Relaxed structures: Ag4TiTe3S

In Ag4TiTe3S, every Ti atom was replaced by Zr or Hf. Each began in the structure of Ag4TiTe3S, and the atoms and the lattice relaxed within its symmetry.

Ag4TiTe3S (Cm), relaxed in r2SCAN+rVV10+SOC:
{"group": "Cm", "cell": {"a": 8.747, "b": 9.012, "c": 7.468, "beta": 124.93}, "sites": [["Ag", "2a", 0.2288, 0, 0.5024], ["Ag", "2a", 0.2864, 0.5, 0.4805], ["Ag", "4b", 0.2478, 0.2564, 0.02], ["S", "2a", 0.383, 0.5, 0.2181], ["Te", "2a", 0.3742, 0, 0.2598], ["Te", "4b", 0.3685, 0.2597, 0.7477], ["Ti", "2a", 0.495, 0.5, 0.0039]]}

Ag4ZrTe3S (Cm), relaxed in PBEsol:
{"group": "Cm", "cell": {"a": 8.719, "b": 8.963, "c": 7.52, "beta": 123.89}, "sites": [["Ag", "2a", 0.2198, 0, 0.4854], ["Ag", "2a", 0.2878, 0.5, 0.4984], ["Ag", "4b", 0.2491, 0.2561, 0.0171], ["S", "2a", 0.3744, 0.5, 0.2268], ["Te", "2a", 0.3826, 0, 0.2606], ["Te", "4b", 0.3712, 0.2484, 0.7459], ["Zr", "2a", 0.4948, 0.5, 0.0027]]}

Ag4ZrTe3S (Cm), relaxed in r2SCAN:
{"group": "Cm", "cell": {"a": 8.914, "b": 9.145, "c": 7.643, "beta": 124.26}, "sites": [["Ag", "2a", 0.2228, 0, 0.4915], ["Ag", "2a", 0.2907, 0.5, 0.4958], ["Ag", "4b", 0.2478, 0.255, 0.0164], ["S", "2a", 0.3773, 0.5, 0.2234], ["Te", "2a", 0.3767, 0, 0.2592], ["Te", "4b", 0.3713, 0.2523, 0.7472], ["Zr", "2a", 0.4944, 0.5, 0.0029]]}

Ag4HfTe3S (Cm), relaxed in PBEsol:
{"group": "Cm", "cell": {"a": 8.721, "b": 8.959, "c": 7.518, "beta": 123.94}, "sites": [["Ag", "2a", 0.2082, 0, 0.5002], ["Ag", "2a", 0.2804, 0.5, 0.5142], ["Ag", "4b", 0.2518, 0.2445, 0.9833], ["Hf", "2a", 0.0053, 0, 0.9969], ["S", "2a", 0.1254, 0, 0.7757], ["Te", "2a", 0.1189, 0.5, 0.7395], ["Te", "4b", 0.1291, 0.2504, 0.2535]]}

Ag4HfTe3S (Cm), relaxed in r2SCAN:
{"group": "Cm", "cell": {"a": 8.919, "b": 9.141, "c": 7.639, "beta": 124.38}, "sites": [["Ag", "2a", 0.2026, 0, 0.5025], ["Ag", "2a", 0.2771, 0.5, 0.5072], ["Ag", "4b", 0.2536, 0.2456, 0.9841], ["Hf", "2a", 0.0058, 0, 0.9969], ["S", "2a", 0.1224, 0, 0.7797], ["Te", "2a", 0.1255, 0.5, 0.7409], ["Te", "4b", 0.1297, 0.2461, 0.2523]]}

Ag4HfTe3S (Cm), relaxed in r2SCAN+rVV10+SOC:
{"group": "Cm", "cell": {"a": 8.803, "b": 9.079, "c": 7.578, "beta": 124.33}, "sites": [["Ag", "2a", 0.222, 0, 0.4922], ["Ag", "2a", 0.2955, 0.5, 0.4962], ["Ag", "4b", 0.2473, 0.2543, 0.0181], ["Hf", "2a", 0.4947, 0.5, 0.0021], ["S", "2a", 0.3756, 0.5, 0.2198], ["Te", "2a", 0.3796, 0, 0.2619], ["Te", "4b", 0.369, 0.2527, 0.7458]]}

Ag4ZrTe3S (Cm), held on the lattice of Ag4TiTe3S, relaxed in HSE06:
{"group": "Cm", "cell": {"a": 8.94, "b": 9.113, "c": 7.558, "beta": 125.04}, "sites": [["Ag", "2a", 0.2203, 0, 0.5151], ["Ag", "2a", 0.272, 0.5, 0.5005], ["Ag", "4b", 0.2514, 0.2448, 0.9842], ["S", "2a", 0.1188, 0, 0.7745], ["Te", "2a", 0.1234, 0.5, 0.7383], ["Te", "4b", 0.1291, 0.2461, 0.2536], ["Zr", "2a", 0.0045, 0, 0.996]]}

Ag4ZrTe3S (Cm), held on the lattice of Ag4TiTe3S, relaxed in PBEsol:
{"group": "Cm", "cell": {"a": 8.648, "b": 8.879, "c": 7.414, "beta": 124.39}, "sites": [["Ag", "2a", 0.2137, 0, 0.5054], ["Ag", "2a", 0.2811, 0.5, 0.5129], ["Ag", "4b", 0.2499, 0.2444, 0.9816], ["S", "2a", 0.1273, 0, 0.7737], ["Te", "2a", 0.1131, 0.5, 0.7343], ["Te", "4b", 0.13, 0.2528, 0.2563], ["Zr", "2a", 0.0048, 0, 0.9979]]}

Ag4ZrTe3S (Cm), held on the lattice of Ag4TiTe3S, relaxed in r2SCAN:
{"group": "Cm", "cell": {"a": 8.847, "b": 9.064, "c": 7.525, "beta": 124.9}, "sites": [["Ag", "2a", 0.2152, 0, 0.5111], ["Ag", "2a", 0.2766, 0.5, 0.5054], ["Ag", "4b", 0.2508, 0.2453, 0.9821], ["S", "2a", 0.1234, 0, 0.7757], ["Te", "2a", 0.1181, 0.5, 0.7353], ["Te", "4b", 0.1302, 0.2487, 0.2555], ["Zr", "2a", 0.0048, 0, 0.9973]]}
